Relaxed crystal structures

InGa3N4 (P-43m), relaxed in HSE06:
{"group": "P-43m", "cell": {"a": 4.62}, "sites": [["In", "1a", 0, 0, 0], ["Ga", "3c", 0, 0.5, 0.5], ["N", "4e", 0.2639, 0.2639, 0.2639]]}

Sr3CaN2I2 (Cm), relaxed in HSE06:
{"group": "Cm", "cell": {"a": 15.503, "b": 3.951, "c": 6.844, "beta": 98.24}, "sites": [["Sr", "2a", 0, 0, 0], ["Sr", "2a", 0.1732, 0, 0.7251], ["Sr", "2a", 0.5027, 0, 0.4992], ["Ca", "2a", 0.6634, 0, 0.2151], ["N", "2a", 0.088, 0, 0.3549], ["N", "2a", 0.5873, 0, 0.8684], ["I", "2a", 0.3303, 0, 0.1163], ["I", "2a", 0.8356, 0, 0.6071]]}

AlSiCN (R3m), relaxed in HSE06:
{"group": "R3m", "cell": {"a": 3.08, "c": 15.133}, "sites": [["Al", "3a", 0, 0, 0], ["Si", "3a", 0, 0, 0.5026], ["C", "3a", 0, 0, 0.1314], ["N", "3a", 0, 0, 0.6216]]}

Ba3SrN2F2 (Cm), relaxed in HSE06:
{"group": "Cm", "cell": {"a": 13.369, "b": 3.914, "c": 6.818, "beta": 99.74}, "sites": [["Ba", "2a", 0, 0, 0], ["Ba", "2a", 0.223, 0, 0.7356], ["Ba", "2a", 0.4964, 0, 0.4914], ["Sr", "2a", 0.7177, 0, 0.2361], ["N", "2a", 0.1088, 0, 0.3585], ["N", "2a", 0.6076, 0, 0.8654], ["F", "2a", 0.3405, 0, 0.1307], ["F", "2a", 0.8465, 0, 0.5722]]}
